Relaxed surfaces of Mn5Co3 (P4/mmm)

Miller indices refer to the conventional cell with roughly a = 2.9 Å, c = 11.6 Å. A slab's termination, or an adsorbate's site, needn't be the most stable one. Unless it was free, the lattice is the bulk crystal's, which may come from another functional.

A (001) slab (3 Co and 5 Mn atoms, net moment 12.6 μB), relaxed in r2SCAN with the first 4 atoms held:
8
Lattice="2.923 0 0 0 2.923 0 0 0 24.144" pbc="T T F"
Co 0 0 10.03
Mn 1.462 1.462 11.465
Co 0 0 12.85
Mn 1.462 1.462 14.234
Mn 0 0 7.141
Mn 1.462 1.462 8.675
Co 0 0 15.635
Mn 1.462 1.462 17.015

A (110) slab (18 Co and 30 Mn atoms, net moment 88.1 μB), relaxed in r2SCAN:
48
Lattice="4.1338 0 0 0 11.4194 0 0 0 24.6145" pbc="T T F"
Mn 0 0 6.992
Mn 2.067 1.528 7.093
Co 0 2.912 7.113
Co 0 5.71 7.142
Co 0 8.507 7.113
Mn 2.067 9.892 7.093
Mn 2.067 4.3 7.271
Mn 2.067 7.119 7.271
Mn 0 1.525 9.145
Mn 0 9.894 9.145
Mn 2.067 0 9.178
Co 2.067 2.84 9.216
Mn 0 4.306 9.226
Mn 0 7.114 9.226
Co 2.067 8.579 9.216
Co 2.067 5.71 9.252
Mn 0 0 11.251
Mn 2.067 1.523 11.277
Co 0 2.842 11.26
Mn 2.067 4.301 11.295
Co 0 5.71 11.281
Mn 2.067 7.118 11.295
Co 0 8.577 11.26
Mn 2.067 9.896 11.277
Mn 0 1.523 13.337
Mn 0 4.301 13.32
Co 2.067 5.71 13.334
Mn 0 7.118 13.32
Mn 0 9.896 13.337
Mn 2.067 0 13.364
Co 2.067 2.842 13.355
Co 2.067 8.577 13.355
Mn 0 0 15.436
Co 0 2.84 15.398
Mn 2.067 4.306 15.389
Co 0 5.71 15.362
Mn 2.067 7.114 15.389
Co 0 8.579 15.398
Mn 2.067 1.525 15.47
Mn 2.067 9.894 15.47
Mn 0 4.3 17.344
Mn 0 7.119 17.344
Mn 0 1.528 17.521
Co 2.067 2.912 17.501
Co 2.067 5.71 17.472
Co 2.067 8.507 17.501
Mn 0 9.892 17.521
Mn 2.067 0 17.622

A (104) slab (18 Co and 30 Mn atoms, net moment 88.4 μB), relaxed in r2SCAN:
48
Lattice="2.923 0 0 0 16.3434 0 0 0 24.6749" pbc="T T F"
Mn 1.462 7.882 6.959
Mn 0 10.103 7.107
Co 0 5.886 7.15
Co 0 1.819 7.267
Mn 1.462 3.814 7.316
Mn 1.462 12.213 7.317
Co 0 14.162 7.265
Mn 1.462 16.16 7.423
Mn 1.462 5.867 9.133
Mn 0 8.003 9.151
Mn 1.462 1.805 9.317
Co 0 3.871 9.297
Mn 1.462 10.129 9.26
Co 0 12.098 9.271
Mn 1.462 14.126 9.333
Co 0 16.131 9.36
Co 0 9.999 11.246
Mn 1.462 3.762 11.277
Mn 0 5.895 11.27
Mn 1.462 8.018 11.322
Mn 1.462 12.044 11.322
Co 0 14.054 11.349
Co 0 1.784 11.375
Mn 1.462 16.069 11.379
Co 0 7.901 13.3
Mn 1.462 9.958 13.295
Co 0 11.974 13.326
Mn 1.462 1.666 13.353
Mn 0 3.789 13.405
Mn 1.462 5.923 13.398
Mn 1.462 13.984 13.353
Co 0 16.029 13.429
Co 0 9.897 15.315
Mn 1.462 11.902 15.342
Co 0 5.813 15.378
Mn 1.462 7.88 15.358
Co 0 13.93 15.404
Mn 1.462 15.898 15.415
Mn 0 1.682 15.524
Mn 1.462 3.818 15.542
Mn 1.462 9.867 17.251
Mn 1.462 5.87 17.359
Co 0 7.866 17.407
Co 0 11.865 17.41
Mn 1.462 13.815 17.358
Co 0 3.798 17.525
Mn 0 15.925 17.567
Mn 1.462 1.803 17.716

A (100) slab (12 Co and 20 Mn atoms, net moment 59.1 μB), relaxed in r2SCAN with the first 16 atoms held:
32
Lattice="2.923 0 0 0 11.4194 0 0 0 24.5106" pbc="T T F"
Mn 1.462 1.555 10.063
Mn 1.462 4.325 10.063
Mn 1.462 7.094 10.063
Mn 1.462 9.864 10.063
Mn 0 0 11.525
Co 0 2.89 11.525
Co 0 5.71 11.525
Co 0 8.53 11.525
Mn 1.462 1.555 12.986
Mn 1.462 4.325 12.986
Mn 1.462 7.094 12.986
Mn 1.462 9.864 12.986
Mn 0 0 14.448
Co 0 2.89 14.448
Co 0 5.71 14.448
Co 0 8.53 14.448
Mn 1.462 1.545 7.068
Mn 1.462 9.875 7.068
Mn 1.462 4.325 7.186
Mn 1.462 7.095 7.186
Mn 0 0 8.585
Co 0 2.847 8.56
Co 0 5.71 8.594
Co 0 8.572 8.56
Mn 1.462 4.341 15.831
Mn 1.462 7.078 15.831
Mn 1.462 1.606 16.022
Mn 1.462 9.813 16.022
Co 0 3.127 17.339
Co 0 8.293 17.339
Co 0 5.71 17.441
Mn 0 0 17.484

A (103) slab (30 Co and 50 Mn atoms, net moment 147.5 μB), relaxed in r2SCAN:
80
Lattice="2.923 0 0 0 28.7957 0 0 0 25.8717" pbc="T T F"
Co 0 4.839 7.431
Mn 1.462 2.659 7.602
Mn 1.462 16.987 7.602
Co 0 14.963 7.725
Co 0 0.61 7.754
Mn 1.462 12.993 8.032
Mn 0 10.815 8.114
Mn 1.462 27.445 8.053
Mn 1.462 8.502 8.199
Mn 0 25.294 8.159
Mn 1.462 23.052 8.34
Co 0 21.094 8.838
Co 0 6.611 8.888
Mn 1.462 19.096 9.327
Mn 1.462 4.685 9.404
Co 0 17.151 9.54
Co 0 2.759 9.588
Mn 1.462 0.788 9.806
Mn 1.462 15.162 9.782
Co 0 13.142 9.983
Co 0 27.563 10.014
Mn 1.462 11.188 10.232
Mn 1.462 25.609 10.278
Mn 0 9.04 10.404
Mn 0 23.477 10.485
Mn 1.462 21.368 10.81
Mn 1.462 6.96 10.859
Co 0 19.42 11.285
Co 0 5.019 11.357
Mn 1.462 2.965 11.625
Mn 1.462 17.357 11.579
Co 0 0.974 11.831
Co 0 15.365 11.801
Mn 1.462 13.373 12.031
Mn 1.462 27.782 12.063
Co 0 11.331 12.217
Co 0 25.737 12.265
Mn 1.462 9.378 12.55
Mn 1.462 23.781 12.614
Mn 0 7.277 12.936
Mn 0 21.675 12.936
Mn 1.462 5.176 13.322
Mn 1.462 19.568 13.258
Co 0 17.612 13.607
Co 0 3.222 13.654
Mn 1.462 1.181 13.841
Mn 1.462 15.567 13.808
Co 0 13.58 14.04
Co 0 27.984 14.071
Mn 1.462 11.588 14.247
Mn 1.462 25.993 14.293
Co 0 9.534 14.515
Co 0 23.93 14.586
Mn 1.462 7.594 15.013
Mn 1.462 21.981 15.061
Mn 0 19.873 15.386
Mn 0 5.514 15.468
Mn 1.462 3.366 15.639
Mn 1.462 17.74 15.593
Co 0 1.411 15.889
Co 0 15.786 15.857
Mn 1.462 13.766 16.066
Mn 1.462 28.188 16.09
Co 0 11.794 16.284
Co 0 26.198 16.332
Mn 1.462 9.868 16.468
Mn 1.462 24.253 16.545
Co 0 7.942 16.983
Co 0 22.255 17.034
Mn 1.462 20.298 17.532
Mn 1.462 6.052 17.673
Mn 0 18.055 17.713
Mn 1.462 1.56 17.84
Mn 0 3.738 17.758
Mn 1.462 15.904 17.819
Co 0 13.943 18.118
Co 0 28.386 18.147
Mn 1.462 11.895 18.27
Mn 1.462 26.362 18.27
Co 0 9.714 18.441

A (111) slab (36 Co and 60 Mn atoms, net moment 175.5 μB), relaxed in r2SCAN:
96
Lattice="4.1338 0 0 0 23.2098 0 0 0 26.4831" pbc="T T F"
Mn 0 23.177 7.059
Mn 2.067 1.524 7.389
Mn 0 13.163 7.379
Co 0 2.882 7.64
Co 2.067 14.597 7.64
Mn 2.067 4.216 8.036
Mn 0 15.881 8.044
Co 0 5.619 8.163
Co 2.067 17.283 8.185
Mn 2.067 6.985 8.537
Mn 0 18.646 8.545
Co 0 8.369 8.648
Co 2.067 20.038 8.655
Mn 2.067 9.75 8.824
Mn 0 21.343 8.959
Mn 0 11.234 9.141
Mn 2.067 22.811 9.069
Mn 2.067 12.754 9.302
Mn 0 1.14 9.405
Co 2.067 2.428 9.689
Co 0 14.058 9.671
Mn 0 3.867 9.962
Mn 2.067 15.499 9.959
Co 2.067 5.243 10.238
Co 0 16.88 10.248
Mn 0 6.627 10.464
Mn 2.067 18.251 10.483
Co 2.067 8.071 10.706
Co 0 19.679 10.753
Mn 0 9.361 10.891
Mn 2.067 20.975 10.944
Mn 2.067 10.873 11.156
Mn 0 22.472 11.216
Mn 0 12.38 11.435
Mn 2.067 0.753 11.463
Co 0 2.062 11.704
Co 2.067 13.674 11.657
Mn 2.067 3.493 11.994
Mn 0 15.109 11.973
Co 0 4.881 12.232
Co 2.067 16.498 12.239
Mn 2.067 6.264 12.496
Mn 0 17.872 12.526
Co 0 7.702 12.731
Co 2.067 19.304 12.765
Mn 2.067 8.998 12.966
Mn 0 20.603 13.02
Mn 0 10.501 13.211
Mn 2.067 22.105 13.272
Mn 0 0.398 13.517
Mn 2.067 12.003 13.463
Co 0 13.302 13.718
Co 2.067 1.695 13.752
Mn 0 3.132 13.987
Mn 2.067 14.734 13.957
Co 0 16.108 14.244
Co 2.067 4.515 14.252
Mn 0 5.904 14.489
Mn 2.067 17.497 14.51
Co 2.067 7.334 14.779
Co 0 18.932 14.826
Mn 0 8.643 15.02
Mn 2.067 20.226 15.048
Mn 2.067 10.134 15.267
Mn 0 21.733 15.327
Mn 0 11.631 15.539
Mn 2.067 0.035 15.592
Co 2.067 12.927 15.73
Co 0 1.325 15.778
Mn 2.067 2.769 16.019
Mn 0 14.355 16
Co 0 4.153 16.245
Co 2.067 15.726 16.235
Mn 2.067 5.529 16.521
Mn 0 17.107 16.524
Co 0 6.968 16.794
Co 2.067 18.548 16.812
Mn 2.067 8.256 17.078
Mn 0 19.852 17.181
Mn 2.067 21.372 17.342
Mn 0 9.795 17.414
Mn 2.067 11.263 17.524
Mn 0 22.856 17.659
Co 2.067 1.027 17.835
Co 0 12.568 17.828
Mn 0 2.411 17.946
Mn 2.067 13.96 17.938
Co 2.067 3.777 18.321
Co 0 15.323 18.298
Mn 0 5.18 18.447
Mn 2.067 16.725 18.439
Co 2.067 6.515 18.843
Co 0 18.009 18.843
Mn 0 7.872 19.094
Mn 2.067 19.443 19.104
Mn 2.067 9.429 19.424
